Relaxed point defects in In7Ir8K15O30 (C2/m)

Each is one defect in a periodic cell, named by the atoms that it adds and removes. Nearby atoms may have rearranged, and its site needn't be the most stable one. Unless it was free, the lattice is the bulk crystal's, which may come from another functional.

K in place of one O atom (In7Ir8K16O29, charge -3), loosely relaxed in r2SCAN:
60
Lattice="7.5795 0 -5.821 0.9461 8.232 5.8201 0.9461 -8.232 5.8201" pbc="T T T"
K 6.707 -1.618 -2.986
K 6.38 1.711 -2.979
K 3.84 -0.015 -2.921
O 4.896 -1.702 -1.246
O 2.025 0.046 -1.152
O 4.736 1.698 -1.071
O 7.694 -3.199 -1.017
O 7.64 3.17 -0.957
O 7.471 0.016 -0.647
Ir 2.965 -1.644 -0.328
Ir 8.509 4.886 -0.067
In 5.744 -3.229 0.008
Ir 2.886 1.611 0.03
Ir 8.542 1.652 0.128
In 5.707 3.239 0.099
In 5.426 -0.007 0.338
O 1.074 -1.713 0.724
O 0.932 1.695 0.863
O 6.662 -5.011 0.973
O 3.809 -3.209 1.016
O 6.672 5.055 1.049
O 3.763 3.276 1.074
O 6.975 -1.942 1.218
O 6.856 1.9 1.271
K 3.144 -0.626 2.078
K 1.769 -3.12 2.731
K 1.824 3.153 2.685
K 4.634 -4.953 2.927
K 7.602 0.025 2.871
K 4.682 4.948 2.9
K 7.827 -3.501 2.968
K 5.251 -1.867 3.033
K 4.804 1.732 2.971
K 7.713 3.468 2.983
K 1.175 0.435 3.284
O 2.593 -4.618 4.49
O 2.518 4.588 4.514
O 2.822 -1.521 4.613
O 5.815 -3.312 4.845
O 8.46 -1.741 4.782
O 5.774 -0.002 4.821
O 2.778 1.594 4.751
O 8.478 1.73 4.767
O 5.763 3.257 4.776
Ir 0.947 -4.894 5.727
In 3.779 -3.34 5.702
In 3.775 3.376 5.721
Ir 0.997 -1.64 5.847
Ir 6.655 -1.649 5.836
In 3.8 0.005 5.798
Ir 6.653 1.651 5.803
O 1.896 -3.305 6.741
O 4.781 -1.668 6.831
O 7.567 0.002 6.777
O 4.805 1.678 6.839
O 1.877 3.327 6.807
O 1.905 -0.01 6.901
K 2.855 -1.706 8.745
K 2.844 1.711 8.737
In 1.957 -0.005 11.508

K in place of one O atom (In7Ir8K16O29, charge -2, atomic moments summing to 0.9 μB), loosely relaxed in r2SCAN:
60
Lattice="7.5795 0 -5.821 0.9461 8.232 5.8201 0.9461 -8.232 5.8201" pbc="T T T"
K 6.73 -1.634 -3.004
K 6.373 1.734 -2.995
O 4.907 -1.72 -1.271
O 2.062 0.047 -1.128
O 4.743 1.697 -1.079
O 7.679 -3.22 -1.017
O 7.641 3.203 -0.954
O 7.437 0.02 -0.671
Ir 3.01 -1.653 -0.31
In 5.737 -3.264 -0.013
Ir 2.925 1.609 0.067
Ir 8.509 1.646 0.125
In 5.704 3.254 0.086
In 5.388 -0.017 0.233
O 1.108 -1.707 0.757
O 0.965 1.712 0.89
O 6.663 -5.004 0.964
O 3.814 -3.219 1.007
O 6.692 5.04 1.028
O 3.772 3.283 1.085
O 6.877 -1.846 1.166
O 6.774 1.804 1.228
K 3.105 -0.659 2.138
K 1.83 3.224 2.731
K 1.767 -3.175 2.762
K 4.637 -4.953 2.926
K 7.801 -3.448 2.938
K 7.614 0.028 2.897
K 4.704 4.943 2.882
K 4.795 8.214 2.872
K 5.248 -1.854 3.046
K 4.787 1.71 2.972
K 7.69 3.412 2.956
K 1.152 0.484 3.268
O 2.625 -4.667 4.532
O 2.79 -1.536 4.641
O 2.606 4.68 4.572
O 5.81 -3.307 4.835
O 8.491 -1.73 4.79
O 5.774 -0.006 4.822
O 2.753 1.607 4.767
O 8.498 1.724 4.781
O 5.755 3.237 4.762
Ir 0.957 -4.895 5.738
In 3.779 -3.333 5.714
In 3.784 3.341 5.74
Ir 6.669 -1.65 5.83
Ir 0.958 -1.63 5.839
In 3.787 -0.001 5.802
Ir 6.661 1.643 5.797
Ir 0.957 4.899 5.76
O 1.879 -3.28 6.738
O 4.792 -1.668 6.821
O 7.58 0 6.771
O 4.809 1.666 6.834
O 1.867 3.311 6.802
O 1.87 -0.01 6.888
K 2.867 -1.685 8.739
K 2.852 1.697 8.741
In 1.987 0.002 11.531

K in place of one In atom (In6Ir8K16O30, charge -2), loosely relaxed in r2SCAN:
60
Lattice="7.5795 0 -5.821 0.9461 8.232 5.8201 0.9461 -8.232 5.8201" pbc="T T T"
K 6.629 -1.626 -2.851
K 6.628 1.618 -2.851
K 3.803 -0.005 -2.838
O 4.558 -1.907 -1.196
O 4.557 1.896 -1.195
O 1.897 -0.004 -1.056
O 7.9 -0.005 -1.052
O 7.685 -3.271 -0.971
O 7.683 3.263 -0.971
Ir 8.521 -4.941 0
In 5.691 -3.259 0.012
Ir 2.797 -1.656 -0.046
K 5.694 -0.004 -0.016
Ir 2.794 1.649 -0.046
In 5.691 3.25 0.012
Ir 8.52 4.935 0
O 6.658 -5.027 0.991
O 3.709 -3.215 1.046
O 0.937 -1.693 0.987
O 3.483 -0.003 1.025
O 0.938 1.687 0.988
O 3.708 3.206 1.046
O 6.658 5.02 0.992
O 6.841 -1.88 1.207
O 6.838 1.874 1.209
K 4.699 -4.837 2.834
K 4.771 -1.567 2.82
K 4.77 1.56 2.821
K 4.7 4.828 2.83
K 1.844 -3.239 2.896
K 1.864 -0.004 2.862
K 7.593 -0.003 2.871
K 1.844 3.232 2.897
K 7.673 -3.415 2.979
K 7.674 3.407 2.98
O 2.826 -1.637 4.721
O 2.824 1.63 4.722
O 2.784 -4.958 4.785
O 5.73 -3.201 4.764
O 8.475 -1.706 4.823
O 5.752 -0.003 4.829
O 8.477 1.699 4.824
O 5.731 3.194 4.765
O 2.784 4.949 4.786
In 3.793 -3.295 5.786
Ir 0.994 -1.662 5.848
Ir 6.632 -1.639 5.833
In 3.797 -0.003 5.81
In 9.452 -0.003 5.818
Ir 6.632 1.632 5.833
Ir 0.991 1.651 5.849
In 3.795 3.287 5.786
O 1.86 -3.341 6.833
O 1.858 3.333 6.83
O 4.787 -1.657 6.889
O 1.891 -0.005 6.852
O 7.516 -0.004 6.851
O 4.788 1.651 6.89
K 2.808 -1.688 8.748
K 2.807 1.68 8.746

K in place of one In atom (In6Ir8K16O30, charge -1, atomic moments summing to 1 μB), loosely relaxed in r2SCAN:
60
Lattice="7.5795 0 -5.821 0.9461 8.232 5.8201 0.9461 -8.232 5.8201" pbc="T T T"
K 6.61 -1.639 -2.872
K 3.792 -0.006 -2.857
K 6.609 1.629 -2.872
O 4.529 -1.897 -1.177
O 4.525 1.886 -1.174
O 1.897 -0.003 -1.052
O 7.683 -3.263 -0.974
O 7.91 -0.006 -0.999
O 7.682 3.254 -0.976
Ir 8.523 -4.939 -0.002
In 5.687 -3.266 0.009
Ir 2.793 -1.653 -0.038
K 5.681 -0.004 -0.014
Ir 2.792 1.645 -0.036
In 5.689 3.257 0.008
Ir 8.521 4.93 -0.003
O 6.663 -5.018 0.984
O 0.94 -1.695 0.988
O 3.456 -0.003 0.993
O 0.941 1.689 0.988
O 6.662 5.012 0.985
O 3.71 -3.204 1.051
O 3.711 3.194 1.051
O 6.864 -1.868 1.183
O 6.863 1.862 1.185
K 4.707 -4.84 2.827
K 4.782 -1.571 2.836
K 4.783 1.564 2.838
K 4.708 4.831 2.825
K 1.844 -3.26 2.895
K 1.855 -0.003 2.87
K 7.599 -0.003 2.893
K 1.845 3.254 2.895
K 7.674 -3.405 2.98
K 7.675 3.399 2.98
O 2.809 -1.636 4.729
O 2.813 1.628 4.728
O 2.798 -4.969 4.802
O 5.733 -3.204 4.763
O 8.482 -1.71 4.826
O 5.754 -0.003 4.834
O 8.484 1.704 4.829
O 5.733 3.197 4.764
O 2.8 4.96 4.8
In 3.804 -3.296 5.787
Ir 0.991 -1.653 5.844
Ir 6.637 -1.64 5.831
In 3.805 -0.003 5.815
In 9.445 -0.004 5.817
Ir 0.991 1.645 5.846
Ir 6.637 1.633 5.832
In 3.802 3.289 5.786
O 1.848 -3.316 6.81
O 1.848 3.31 6.809
O 4.79 -1.662 6.881
O 1.889 -0.005 6.855
O 7.515 -0.004 6.85
O 4.79 1.655 6.882
K 2.814 1.68 8.749
K 2.814 -1.687 8.752

Ir in place of one O atom (In7Ir9K15O29, charge +1, atomic moments summing to 1.9 μB), loosely relaxed in r2SCAN:
60
Lattice="7.5795 0 -5.821 0.9461 8.232 5.8201 0.9461 -8.232 5.8201" pbc="T T T"
K 6.606 -1.686 -2.958
K 6.607 1.681 -2.959
O 4.652 -1.707 -1.109
O 4.654 1.698 -1.105
O 7.647 -3.26 -0.999
O 1.964 -0.001 -1.044
O 7.642 3.255 -0.998
O 7.594 -0.002 -0.907
Ir 2.816 -1.705 -0.058
Ir 2.808 1.702 -0.055
In 5.698 -3.28 0.013
In 5.739 -0.002 0.018
In 5.695 3.275 0.014
O 0.972 -1.736 0.91
O 0.968 1.731 0.915
O 6.693 -4.994 0.979
O 3.723 -3.236 1.031
O 3.719 3.232 1.034
O 6.689 4.989 0.981
O 6.747 -1.701 1.076
O 6.743 1.697 1.078
Ir 3.599 -0.003 1.334
K 4.738 -4.927 2.859
K 1.844 -3.254 2.876
K 7.677 -3.339 2.915
K 7.579 -0.002 2.923
K 1.845 3.251 2.878
K 7.677 3.333 2.917
K 4.738 4.921 2.854
K 4.899 -1.762 3.064
K 1.536 -0.003 3.085
K 4.895 1.756 3.065
O 2.789 -4.945 4.739
O 2.773 -1.638 4.738
O 2.773 1.635 4.739
O 2.789 4.946 4.745
O 5.758 -3.266 4.813
O 8.484 -1.715 4.817
O 8.487 1.709 4.817
O 5.758 3.261 4.812
O 5.772 -0.002 4.868
Ir 0.941 -4.919 5.768
In 3.789 -3.274 5.793
Ir 0.955 -1.654 5.829
Ir 6.651 -1.65 5.84
In 3.787 -0.002 5.799
In 9.461 -0.003 5.778
Ir 0.954 1.649 5.829
Ir 6.652 1.645 5.838
In 3.789 3.269 5.794
Ir 0.938 4.914 5.77
O 1.839 -3.298 6.761
O 1.841 -0.002 6.817
O 7.537 -0.002 6.82
O 1.836 3.294 6.762
O 4.794 -1.659 6.868
O 4.796 1.657 6.867
K 2.788 -1.668 8.696
K 5.692 -0.001 8.698
K 2.788 1.664 8.695

Ir in place of one O atom (In7Ir9K15O29, charge -1), loosely relaxed in r2SCAN:
60
Lattice="7.5795 0 -5.821 0.9461 8.232 5.8201 0.9461 -8.232 5.8201" pbc="T T T"
K 6.621 -1.67 -2.955
K 6.619 1.666 -2.957
K 3.794 -0.002 -2.897
O 4.718 -1.711 -1.121
O 1.956 -0.002 -1.056
O 4.718 1.705 -1.121
O 7.646 -3.242 -1.001
O 7.644 3.238 -1.001
O 7.599 -0.002 -0.897
Ir 8.51 -4.909 -0.053
Ir 2.803 -1.724 -0.074
Ir 2.802 1.719 -0.074
Ir 8.51 4.905 -0.053
In 5.69 -3.271 0.022
In 5.731 -0.002 0.038
In 5.689 3.266 0.022
O 0.95 -1.744 0.903
O 0.95 1.741 0.903
O 6.673 -4.998 0.998
O 3.726 -3.285 1.026
O 3.726 3.279 1.027
O 6.673 4.994 0.999
O 6.78 -1.729 1.103
O 6.778 1.724 1.103
Ir 3.67 -0.002 1.392
K 1.842 -3.202 2.841
K 1.842 3.198 2.842
K 4.708 -4.951 2.892
K 7.68 -3.36 2.928
K 7.557 -0.001 2.921
K 7.679 3.355 2.928
K 4.71 4.946 2.89
K 4.862 -1.786 3.02
K 4.859 1.782 3.019
K 1.561 -0.001 3.061
O 2.73 -4.859 4.677
O 2.78 -1.628 4.74
O 2.781 1.624 4.74
O 2.732 4.855 4.677
O 5.766 -3.256 4.799
O 8.474 -1.717 4.813
O 8.475 1.712 4.814
O 5.766 3.251 4.8
O 5.774 -0.002 4.861
In 3.782 -3.284 5.777
Ir 0.966 -1.653 5.84
Ir 6.647 -1.648 5.842
In 3.791 -0.002 5.791
Ir 0.965 1.649 5.84
Ir 6.648 1.643 5.842
In 3.782 3.279 5.777
O 1.839 -3.299 6.778
O 1.854 -0.003 6.84
O 7.539 -0.003 6.827
O 1.837 3.295 6.78
O 4.788 -1.653 6.87
O 4.788 1.649 6.87
K 2.806 -1.676 8.733
K 2.806 1.671 8.732
In 1.909 -0.002 11.596

Ir in place of one O atom (In7Ir9K15O29, charge -3), loosely relaxed in r2SCAN:
60
Lattice="7.5795 0 -5.821 0.9461 8.232 5.8201 0.9461 -8.232 5.8201" pbc="T T T"
K 6.701 -1.666 -2.998
K 6.605 1.609 -2.988
K 3.789 -0.069 -2.856
O 4.819 -1.837 -1.258
O 7.558 3.203 -1.052
O 7.652 -3.214 -0.989
O 4.783 1.619 -1.018
O 7.589 0.007 -0.901
Ir 2.788 -1.997 -0.384
Ir 8.428 4.904 -0.164
Ir 8.512 -4.889 -0.074
Ir 2.775 1.726 -0.091
In 5.645 -3.272 0.105
In 5.723 -0.04 0.099
In 5.676 3.247 0.068
O 0.951 -1.793 0.718
O 0.927 1.744 0.87
O 6.716 -5.023 0.975
O 6.649 5.008 1.01
O 6.828 -1.7 1.11
Ir 3.504 -0.274 1.096
O 6.785 1.722 1.139
O 3.73 3.246 1.075
O 4.164 -3.579 1.562
K 1.956 -3.088 2.769
K 1.775 3.156 2.791
K 7.617 -3.389 2.896
K 7.599 0.049 2.93
K 7.656 3.432 2.94
K 4.68 4.874 2.852
K 4.781 -5.263 3.038
K 4.761 1.676 2.994
K 4.966 -1.739 3.085
K 1.632 0.083 3.098
O 2.499 4.824 4.429
O 2.714 -7.818 4.463
O 2.735 -4.787 4.676
O 8.406 -1.702 4.747
O 5.763 -3.286 4.848
O 2.806 -1.581 4.75
O 5.781 0.012 4.849
O 2.79 1.702 4.761
O 8.463 1.754 4.779
O 5.782 3.227 4.776
In 3.786 -3.275 5.781
Ir 0.981 -1.627 5.83
Ir 6.635 -1.639 5.842
In 3.8 0.065 5.797
Ir 0.961 1.679 5.812
Ir 6.66 1.65 5.825
In 3.872 3.531 5.865
O 1.798 3.368 6.689
O 1.841 -3.278 6.781
O 7.576 -0.009 6.793
O 1.855 0.055 6.82
O 4.801 1.651 6.841
O 4.778 -1.639 6.87
K 2.747 1.921 8.572
K 2.777 -1.551 8.667
In 1.966 0.004 11.48

Ir in place of one O atom (In7Ir9K15O29, charge -2, atomic moments summing to 0.9 μB), loosely relaxed in r2SCAN:
60
Lattice="7.5795 0 -5.821 0.9461 8.232 5.8201 0.9461 -8.232 5.8201" pbc="T T T"
K 6.623 -1.666 -2.95
K 6.627 1.663 -2.951
K 3.795 -0.004 -2.899
O 4.732 -1.709 -1.137
O 1.943 -0.002 -1.091
O 4.734 1.692 -1.133
O 7.639 -3.231 -1.001
O 7.637 3.232 -0.997
O 7.592 0 -0.892
Ir 8.507 -4.9 -0.057
Ir 2.8 -1.713 -0.109
Ir 2.8 1.706 -0.11
Ir 8.506 4.903 -0.055
In 5.686 -3.262 0.046
In 5.684 3.251 0.037
In 5.712 -0.011 0.071
O 0.951 -1.739 0.883
O 0.952 1.746 0.881
O 6.674 -4.998 1.015
O 3.718 -3.281 1.028
O 3.722 3.274 1.029
O 6.677 4.992 1.013
O 6.79 -1.725 1.12
O 6.783 1.722 1.118
Ir 3.673 -0.004 1.416
K 1.838 -3.175 2.83
K 1.84 3.182 2.829
K 4.702 -4.962 2.896
K 7.686 -3.366 2.932
K 7.557 0.001 2.923
K 7.678 3.364 2.936
K 4.703 4.946 2.896
K 4.872 -1.811 3.034
K 4.86 1.783 3.028
K 1.577 0 3.064
O 2.713 -4.827 4.648
O 2.78 -1.628 4.738
O 2.776 1.633 4.743
O 2.708 4.835 4.651
O 5.785 -3.269 4.812
O 8.472 -1.718 4.809
O 8.469 1.717 4.813
O 5.772 3.255 4.807
O 5.788 -0.007 4.867
In 3.784 -3.291 5.767
Ir 0.968 -1.648 5.843
In 3.796 -0.004 5.769
Ir 0.965 1.647 5.846
In 3.781 3.289 5.778
Ir 6.651 -1.651 5.852
Ir 6.648 1.642 5.851
O 1.842 -3.296 6.781
O 1.864 -0.002 6.846
O 7.546 -0.001 6.838
O 1.833 3.299 6.786
O 4.785 -1.655 6.875
O 4.782 1.642 6.872
K 2.805 -1.677 8.724
K 2.804 1.68 8.728
In 1.911 0.002 11.59

Ir in place of one K atom (In7Ir9K14O30, charge +2), loosely relaxed in r2SCAN:
60
Lattice="7.5795 0 -5.821 0.9461 8.232 5.8201 0.9461 -8.232 5.8201" pbc="T T T"
K 6.698 -1.666 -2.917
Ir 3.796 -0.007 -2.911
K 6.7 1.662 -2.917
O 4.539 -1.409 -1.398
O 4.541 1.409 -1.397
O 2.215 0.001 -1.342
O 7.653 -3.302 -0.973
O 7.685 -0.002 -1.006
O 7.651 3.3 -0.976
Ir 2.86 -1.609 -0.16
Ir 2.858 1.611 -0.157
In 5.695 -0.002 -0.109
In 5.71 -3.355 0.018
In 5.709 3.349 0.013
O 1.015 -1.683 0.91
O 3.739 0 0.851
O 1.017 1.68 0.91
O 6.694 -5.007 1.044
O 3.76 -3.163 0.974
O 6.655 -1.653 0.967
O 6.656 1.65 0.967
O 3.76 3.162 0.975
O 6.692 5.003 1.043
K 4.74 -4.887 2.905
K 1.847 -3.266 2.891
K 7.628 -3.268 2.919
K 4.739 -1.583 2.905
K 1.933 -0.001 2.877
K 7.545 0 2.933
K 4.74 1.582 2.905
K 1.848 3.265 2.891
K 7.628 3.266 2.918
K 4.739 4.886 2.903
O 2.784 -5.005 4.765
O 5.714 -3.164 4.836
O 2.822 -1.652 4.843
O 2.824 1.651 4.845
O 5.714 3.164 4.838
O 2.783 5.006 4.765
O 8.458 -1.684 4.897
O 8.462 1.684 4.897
O 5.74 -0.001 4.957
Ir 0.95 -4.959 5.816
In 3.765 -3.353 5.796
Ir 0.951 -1.652 5.816
In 9.464 -0.001 5.821
Ir 0.95 1.648 5.816
In 3.765 3.355 5.794
Ir 0.947 4.958 5.814
In 3.784 -0.001 5.92
Ir 6.618 -1.612 5.965
Ir 6.619 1.61 5.965
O 1.826 -3.303 6.788
O 1.794 -0.001 6.817
O 1.823 3.301 6.784
O 7.274 0 7.142
O 4.941 -1.405 7.211
O 4.949 1.396 7.217
K 2.777 -1.662 8.73
K 2.78 1.663 8.728

Ir in place of one K atom (In7Ir9K14O30, charge +1, atomic moments summing to 1 μB), loosely relaxed in r2SCAN:
60
Lattice="7.5795 0 -5.821 0.9461 8.232 5.8201 0.9461 -8.232 5.8201" pbc="T T T"
K 6.63 -1.634 -2.941
K 6.632 1.634 -2.944
O 4.472 -1.403 -1.34
O 4.475 1.398 -1.34
O 7.646 -3.278 -0.989
O 1.947 -0.002 -1.043
O 7.662 -0.001 -1.001
O 7.643 3.277 -0.99
Ir 2.808 -1.615 -0.064
In 5.658 -0.001 -0.095
Ir 2.809 1.611 -0.065
In 5.7 -3.339 0.002
In 5.702 3.34 0.003
O 3.714 -0.002 0.933
O 6.685 -5.005 1.006
O 3.785 -3.193 0.999
O 0.981 -1.72 0.982
O 6.654 -1.647 0.968
O 6.656 1.646 0.969
O 0.983 1.718 0.982
O 3.784 3.186 0.996
O 6.686 5.004 1.009
K 4.741 -4.922 2.908
K 1.852 -3.281 2.905
K 7.624 -3.282 2.904
K 4.738 -1.589 2.905
K 1.894 -0.001 2.892
K 7.584 0 2.918
K 4.739 1.587 2.905
K 1.853 3.279 2.906
K 7.625 3.28 2.906
K 4.738 4.92 2.902
O 2.792 -5.006 4.802
O 5.694 -3.188 4.815
O 8.494 -1.72 4.826
O 2.823 -1.648 4.842
O 2.824 1.646 4.842
O 8.496 1.719 4.827
O 5.693 3.191 4.811
O 2.792 5.002 4.804
O 5.764 -0.001 4.877
Ir 0.948 -4.936 5.815
In 3.775 -3.343 5.808
Ir 0.949 -1.642 5.816
Ir 0.95 1.64 5.816
In 3.777 3.338 5.81
Ir 0.95 4.935 5.815
Ir 6.67 -1.613 5.875
In 3.82 -0.001 5.906
Ir 6.67 1.612 5.875
O 1.834 -3.279 6.801
O 1.816 -0.001 6.812
O 1.831 3.277 6.799
O 7.532 0.001 6.852
O 5.003 -1.399 7.15
O 5.005 1.403 7.15
Ir 5.685 -0.001 8.724
K 2.847 -1.636 8.753
K 2.848 1.633 8.751
In 1.895 -0.001 11.635

In in place of one O atom (In8Ir8K15O29, charge +1), loosely relaxed in r2SCAN:
60
Lattice="7.5795 0 -5.821 0.9461 8.232 5.8201 0.9461 -8.232 5.8201" pbc="T T T"
K 6.668 1.552 -2.958
K 6.123 -1.655 -2.752
O 1.874 -0.009 -1.051
O 7.625 -3.256 -0.978
O 4.583 -1.648 -0.953
O 4.666 1.608 -1.043
O 7.606 3.212 -1.022
O 7.62 0.007 -0.932
Ir 2.711 -1.764 -0.097
In 5.68 -3.291 0.04
Ir 8.519 -1.634 0.01
Ir 2.808 1.593 -0.017
Ir 8.522 1.648 0.027
In 5.689 3.281 -0.021
In 5.652 0.003 0.058
O 0.965 1.724 0.94
O 6.742 5.018 0.895
O 6.665 -5.006 0.971
O 3.691 -3.26 1.034
O 3.622 -0.091 0.964
O 3.748 3.167 1.044
O 6.685 -1.654 1.079
O 6.691 1.665 1.077
In 0.839 -1.576 1.587
K 7.636 3.397 2.837
K 4.72 4.853 2.844
K 4.806 -4.981 2.914
K 7.629 -3.309 2.901
K 4.681 -1.622 2.901
K 7.561 0.006 2.897
K 4.792 1.611 2.918
K 1.809 3.311 2.859
K 2.003 -3.576 3.132
K 2.038 0.376 3.069
O 5.727 -3.244 4.742
O 8.433 1.812 4.732
O 5.737 3.258 4.744
O 2.866 4.891 4.654
O 2.761 -1.644 4.763
O 8.507 -1.635 4.76
O 5.721 0.003 4.823
O 2.843 -5.043 4.857
O 2.809 1.694 4.87
In 9.351 0.176 5.665
Ir 1.068 4.949 5.683
Ir 0.944 -4.909 5.798
In 3.813 -3.303 5.82
Ir 6.658 -1.643 5.773
In 3.791 -0.026 5.848
Ir 6.618 1.653 5.796
In 3.839 3.261 5.826
O 1.85 3.328 6.743
O 1.84 -3.296 6.782
O 1.836 0.003 6.833
O 7.459 -0.004 6.77
O 4.843 -1.682 6.867
O 4.822 1.636 6.899
K 2.792 -1.667 8.684
K 5.605 0.022 8.745
K 2.791 1.653 8.678

In in place of one O atom (In8Ir8K15O29, charge -1), relaxed in r2SCAN:
60
Lattice="7.5795 0 -5.821 0.9461 8.232 5.8201 0.9461 -8.232 5.8201" pbc="T T T"
K 6.579 -1.654 -2.952
K 6.579 1.652 -2.956
K 3.757 -0.003 -2.847
O 7.634 -3.2 -1.015
O 4.724 -1.655 -1.028
O 1.883 -0.002 -1.047
O 7.693 -0.001 -0.974
O 4.725 1.653 -1.033
O 7.632 3.195 -1.015
Ir 8.472 -4.88 -0.073
Ir 2.723 -1.766 -0.051
Ir 2.727 1.759 -0.051
Ir 8.473 4.875 -0.076
In 5.689 -3.25 0.058
In 5.944 0 0.089
In 5.688 3.245 0.06
O 0.869 -1.767 0.876
O 0.875 1.763 0.878
O 6.652 -4.997 1.027
O 6.656 4.992 1.025
O 3.713 -3.297 1.051
O 6.872 -1.748 1.125
O 6.873 1.743 1.127
O 3.712 3.289 1.053
In 3.724 -0.006 1.293
K 1.814 -3.14 2.796
K 1.811 3.141 2.798
K 4.681 -4.993 2.931
K 7.711 -3.414 2.939
K 7.614 -0.002 2.95
K 7.715 3.409 2.939
K 4.685 4.987 2.929
K 1.588 0.001 3.003
K 4.983 -1.881 3.075
K 4.984 1.87 3.076
O 2.629 -4.725 4.575
O 2.631 4.723 4.574
O 2.828 -1.601 4.687
O 2.825 1.598 4.689
O 5.784 -3.305 4.845
O 8.436 -1.74 4.804
O 8.439 1.735 4.805
O 5.783 3.3 4.843
O 5.784 -0.003 4.854
In 3.766 -3.303 5.762
Ir 1.019 -1.653 5.807
In 3.818 -0.003 5.79
In 9.439 -0.002 5.756
Ir 1.018 1.649 5.809
In 3.768 3.298 5.761
Ir 6.632 -1.662 5.857
Ir 6.633 1.656 5.856
O 1.831 -3.297 6.767
O 1.899 -0.003 6.826
O 7.506 -0.002 6.831
O 1.831 3.293 6.763
O 4.771 -1.662 6.876
O 4.772 1.657 6.875
K 2.793 -1.693 8.734
K 2.795 1.691 8.734

In in place of one O atom (In8Ir8K15O29, charge -3), loosely relaxed in r2SCAN:
60
Lattice="7.5795 0 -5.821 0.9461 8.232 5.8201 0.9461 -8.232 5.8201" pbc="T T T"
K 6.591 -1.65 -2.97
K 6.589 1.648 -2.971
K 3.818 -0.002 -2.892
O 4.754 -1.745 -1.175
O 1.937 -0.001 -1.189
O 4.751 1.743 -1.178
O 7.651 -3.159 -0.985
O 7.651 3.151 -0.988
O 7.554 -0.004 -0.668
Ir 2.813 -1.74 -0.218
Ir 2.817 1.737 -0.22
Ir 8.497 -4.88 -0.107
Ir 8.496 4.874 -0.109
In 5.699 -3.241 0.048
In 5.701 3.237 0.047
In 5.685 -0.004 0.218
O 0.936 -1.755 0.751
O 0.94 1.749 0.755
O 6.679 -5.017 1.016
O 3.729 -3.268 0.995
O 3.731 3.263 0.993
O 6.678 5.015 1.017
O 6.853 -1.869 1.241
O 6.854 1.866 1.24
In 3.459 -0.002 1.505
K 1.854 -2.981 2.745
K 1.855 2.977 2.743
K 4.666 -4.917 2.882
K 7.581 -0.001 2.922
K 4.667 4.913 2.88
K 7.754 -3.483 2.965
K 7.75 3.479 2.968
K 4.984 -1.847 3.06
K 4.99 1.84 3.063
K 1.362 -0.001 3.299
O 2.588 -4.615 4.491
O 2.585 4.604 4.49
O 5.798 -3.282 4.84
O 8.444 -1.741 4.765
O 2.776 -1.597 4.805
O 2.778 1.592 4.806
O 8.446 1.737 4.766
O 5.794 3.28 4.841
O 5.786 -0.002 4.864
In 3.767 -3.322 5.746
In 3.766 3.318 5.747
Ir 6.655 -1.654 5.846
In 3.808 -0.002 5.806
Ir 6.655 1.65 5.846
Ir 0.985 -1.66 5.942
Ir 0.985 1.653 5.941
O 1.859 -3.347 6.795
O 7.567 -0.002 6.805
O 1.856 3.342 6.794
O 4.803 -1.666 6.873
O 1.901 -0.004 6.941
O 4.803 1.662 6.873
K 2.819 -1.738 8.729
K 2.818 1.733 8.726
In 1.933 -0.002 11.521

In in place of one O atom (In8Ir8K15O29, charge -2, atomic moments summing to 0.9 μB), loosely relaxed in r2SCAN:
60
Lattice="7.5795 0 -5.821 0.9461 8.232 5.8201 0.9461 -8.232 5.8201" pbc="T T T"
K 6.579 -1.655 -2.953
K 6.578 1.653 -2.955
K 3.783 -0.003 -2.872
O 4.734 -1.706 -1.107
O 1.915 -0.002 -1.111
O 4.733 1.703 -1.109
O 7.643 -3.187 -1
O 7.641 3.181 -1.002
O 7.62 -0.002 -0.833
Ir 8.487 -4.883 -0.087
Ir 2.773 -1.743 -0.125
Ir 2.775 1.739 -0.126
Ir 8.487 4.878 -0.088
In 5.694 -3.247 0.054
In 5.812 -0.001 0.141
In 5.695 3.244 0.054
O 0.905 -1.751 0.822
O 0.909 1.747 0.824
O 6.667 -5.006 1.025
O 3.724 -3.281 1.028
O 3.724 3.274 1.027
O 6.669 5.003 1.026
O 6.857 -1.795 1.171
O 6.858 1.791 1.171
In 3.619 -0.003 1.442
K 1.83 -3.069 2.77
K 1.828 3.069 2.77
K 4.67 -4.958 2.907
K 7.732 -3.439 2.949
K 7.599 -0.002 2.931
K 7.732 3.436 2.95
K 4.673 4.952 2.905
K 5 -1.881 3.075
K 1.444 0.001 3.115
K 5.002 1.873 3.076
O 2.612 -4.675 4.536
O 2.612 4.668 4.535
O 2.799 -1.601 4.734
O 2.799 1.596 4.735
O 8.441 -1.74 4.787
O 8.442 1.735 4.789
O 5.792 3.291 4.85
O 5.793 -3.294 4.851
O 5.79 -0.002 4.861
In 3.767 -3.313 5.754
In 3.809 -0.003 5.784
In 3.767 3.308 5.754
Ir 1.002 -1.656 5.866
Ir 6.644 -1.657 5.856
Ir 1.001 1.651 5.866
Ir 6.644 1.653 5.856
O 1.846 -3.319 6.78
O 7.538 -0.002 6.823
O 1.844 3.314 6.778
O 4.784 -1.661 6.872
O 1.897 -0.003 6.873
O 4.784 1.657 6.87
K 2.807 -1.71 8.731
K 2.807 1.706 8.729
In 1.892 -0.002 11.547
